Relaxed structures: P63/mmc Zn(0001) on Pm-3m NbO(100)

15 cells of Zn(0001) on 5 of NbO(100), with [25-70] along [012]; the film is strained by +1.3% and −2.5% in the plane and +1.8% along its normal. The learned potential PET-MAD placed the film on the substrate, for up to three pairs of terminations. DFT then relaxed up to 6 Å on each side of the interface, with the rest of the substrate held and the rest of the film rigid, and the same atoms of each slab alone.

The interface (Nb45O45Zn75), relaxed in r2SCAN+rVV10:
165
Lattice="4.2084 8.4168 0 -8.4168 4.2084 0 0 0 35.84" pbc="T T F"
O -4.215 2.11 6.66
O -0.007 2.11 6.66
O -6.321 4.214 6.659
O -2.112 4.214 6.659
O 2.096 4.214 6.659
O -4.215 6.318 6.66
O -0.007 6.318 6.66
O -2.112 8.422 6.659
O 2.096 8.422 6.659
O -4.215 10.527 6.66
Nb -2.105 2.116 6.789
Nb -6.314 6.325 6.789
Nb -2.105 6.325 6.789
Nb 2.103 6.325 6.789
Nb -2.105 10.533 6.789
Nb -4.213 2.11 8.682
Nb -0.005 2.11 8.682
Nb -6.315 4.202 8.682
Nb -2.107 4.202 8.682
Nb 2.101 4.202 8.682
Nb -4.213 6.319 8.682
Nb -0.005 6.319 8.682
Nb -2.107 8.41 8.682
Nb 2.101 8.41 8.682
Nb -4.213 10.527 8.682
O -0.004 0.006 8.851
O -4.212 4.214 8.851
O -0.004 4.214 8.851
O -4.212 8.423 8.851
O -0.004 8.423 8.851
O -4.213 2.107 10.876
Nb -2.107 2.11 10.948
O -0.005 2.107 10.876
O -6.324 4.215 10.875
O -2.115 4.215 10.875
O 2.093 4.215 10.875
Nb -6.316 6.318 10.948
O -4.213 6.315 10.876
Nb -2.107 6.318 10.948
O -0.005 6.315 10.876
Nb 2.101 6.318 10.948
O -2.115 8.424 10.875
O 2.093 8.424 10.875
O -4.213 10.524 10.876
Nb -2.107 10.526 10.948
O -0.005 0.004 13.034
Nb -4.214 2.111 12.973
Nb -0.005 2.109 12.973
Nb -6.318 4.22 12.968
O -4.213 4.212 13.04
Nb -2.109 4.21 12.971
O -0.005 4.215 13.038
Nb 2.099 4.209 12.97
Nb -4.212 6.317 12.973
Nb -0.007 6.317 12.972
O -4.214 8.419 13.039
Nb -2.11 8.424 12.968
O -0.006 8.422 13.04
Nb 2.097 8.414 12.973
Nb -4.217 10.525 12.973
O -4.214 2.114 15.101
Nb -2.117 2.105 15.11
O -0.007 2.123 15.06
O -6.295 4.21 15.087
O -2.128 4.213 15.076
O 2.091 4.212 15.089
Nb -6.308 6.311 15.091
O -4.209 6.302 15.086
Nb -2.108 6.314 15.136
O -0.01 6.324 15.091
Nb 2.087 6.322 15.096
O -2.092 8.42 15.065
O 2.082 8.423 15.085
O -4.213 10.51 15.064
Nb -2.103 10.532 15.109
O 0 -0.001 16.887
O -4.22 8.397 16.947
O -0.011 4.239 16.972
O 0.009 8.427 17.046
Nb 0.02 2.095 17.147
O -4.218 4.208 17.066
Nb -2.114 8.46 17.149
Nb -6.335 4.21 17.206
Nb -2.104 4.199 17.163
Nb 2.096 4.207 17.19
Nb -4.266 6.323 17.192
Nb 0.049 6.322 17.205
Nb 2.121 8.405 17.208
Nb -4.239 10.524 17.162
Nb -0.008 10.521 17.212
Zn -2.149 6.385 18.847
Zn -1.938 2.076 18.962
Zn -6.468 6.352 19.008
Zn -2.251 10.536 18.974
Zn 2.278 6.21 19.067
Zn 4.147 8.377 19.57
Zn -4.098 8.86 19.65
Zn 0.012 3.618 19.659
Zn 1.43 8.349 20.048
Zn -1.31 8.447 19.998
Zn -4.149 2.204 20.111
Zn -5.789 4.235 20.097
Zn -2.501 4.268 20.077
Zn -0.04 6.147 20.098
Zn -4.242 6.312 20.124
Zn 2.061 4.139 21.156
Zn -2.213 2.677 22.068
Zn -2.266 9.766 22.057
Zn -4.777 10.244 22.142
Zn 0.334 2.229 22.175
Zn -7.333 3.835 22.16
Zn -0.516 4.653 22.166
Zn -5.665 5.865 22.211
Zn 1.228 6.608 22.23
Zn -1.402 7.181 22.219
Zn -3.944 7.812 22.216
Zn 2.881 8.641 22.176
Zn 0.284 9.148 22.244
Zn -4.787 3.322 22.304
Zn -3.096 5.294 22.286
Zn -1.143 1.692 24.433
Zn -3.668 2.253 24.433
Zn 0.54 3.656 24.433
Zn -1.984 4.217 24.433
Zn -4.51 4.778 24.433
Zn -7.035 5.339 24.433
Zn 2.224 5.62 24.433
Zn -0.301 6.181 24.433
Zn -2.826 6.742 24.433
Zn -5.351 7.303 24.433
Zn 1.382 8.145 24.433
Zn -1.143 8.706 24.433
Zn -3.668 9.267 24.433
Zn -1.985 11.231 24.433
Zn -4.51 11.792 24.433
Zn 0.257 2.162 26.755
Zn -2.268 2.723 26.755
Zn -4.793 3.284 26.755
Zn -7.318 3.845 26.755
Zn 1.94 4.126 26.755
Zn -0.585 4.687 26.755
Zn -3.11 5.248 26.755
Zn -5.635 5.809 26.755
Zn 1.098 6.651 26.755
Zn -1.427 7.212 26.755
Zn -3.952 7.773 26.755
Zn 2.782 8.615 26.755
Zn 0.257 9.176 26.755
Zn -2.268 9.737 26.755
Zn -4.793 10.298 26.755
Zn -1.165 1.688 29.162
Zn -3.69 2.249 29.162
Zn 0.518 3.652 29.162
Zn -2.007 4.213 29.162
Zn -4.532 4.774 29.162
Zn -7.057 5.336 29.162
Zn 2.202 5.616 29.162
Zn -0.323 6.177 29.162
Zn -2.848 6.738 29.162
Zn -5.373 7.3 29.162
Zn 1.36 8.141 29.162
Zn -1.165 8.702 29.162
Zn -3.69 9.263 29.162
Zn -2.007 11.227 29.162
Zn -4.532 11.788 29.162

The strained slab of P63/mmc Zn(0001) alone (Zn75), relaxed in r2SCAN+rVV10:
75
Lattice="4.2084 8.4168 0 -8.4168 4.2084 0 0 0 23.04" pbc="T T F"
Zn -1.096 1.683 6.91
Zn -3.621 2.245 6.91
Zn 0.587 3.648 6.91
Zn -1.938 4.209 6.91
Zn -4.463 4.77 6.91
Zn -6.988 5.331 6.91
Zn 2.271 5.612 6.91
Zn -0.255 6.172 6.911
Zn -2.78 6.734 6.911
Zn -5.305 7.295 6.911
Zn 1.428 8.136 6.911
Zn -1.097 8.698 6.909
Zn -3.621 9.259 6.91
Zn -1.938 11.223 6.911
Zn -4.463 11.784 6.91
Zn 0.328 2.158 9.264
Zn -2.197 2.72 9.264
Zn -4.722 3.281 9.263
Zn -7.247 3.842 9.264
Zn 2.011 4.122 9.264
Zn -0.514 4.683 9.264
Zn -3.039 5.244 9.265
Zn -5.564 5.805 9.264
Zn 1.17 6.647 9.264
Zn -1.356 7.209 9.264
Zn -3.881 7.77 9.263
Zn 2.853 8.611 9.264
Zn 0.328 9.173 9.264
Zn -2.197 9.734 9.264
Zn -4.722 10.295 9.264
Zn -1.088 1.686 11.511
Zn -3.613 2.247 11.511
Zn 0.596 3.65 11.511
Zn -1.929 4.211 11.511
Zn -4.454 4.772 11.511
Zn -6.979 5.333 11.511
Zn 2.279 5.614 11.511
Zn -0.246 6.175 11.511
Zn -2.771 6.736 11.511
Zn -5.296 7.297 11.511
Zn 1.437 8.139 11.511
Zn -1.088 8.7 11.511
Zn -3.613 9.261 11.511
Zn -1.929 11.225 11.511
Zn -4.454 11.786 11.511
Zn 0.312 2.156 13.833
Zn -2.213 2.717 13.833
Zn -4.738 3.278 13.833
Zn -7.263 3.839 13.833
Zn 1.995 4.12 13.833
Zn -0.53 4.681 13.833
Zn -3.055 5.242 13.833
Zn -5.58 5.803 13.833
Zn 1.154 6.645 13.833
Zn -1.371 7.206 13.833
Zn -3.896 7.767 13.833
Zn 2.837 8.609 13.833
Zn 0.312 9.17 13.833
Zn -2.213 9.731 13.833
Zn -4.738 10.292 13.833
Zn -1.11 1.682 16.24
Zn -3.635 2.244 16.24
Zn 0.574 3.646 16.24
Zn -1.951 4.207 16.24
Zn -4.476 4.769 16.24
Zn -7.002 5.33 16.24
Zn 2.257 5.61 16.24
Zn -0.268 6.171 16.24
Zn -2.793 6.732 16.24
Zn -5.318 7.294 16.24
Zn 1.415 8.135 16.24
Zn -1.11 8.696 16.24
Zn -3.635 9.258 16.24
Zn -1.952 11.221 16.24
Zn -4.476 11.782 16.24
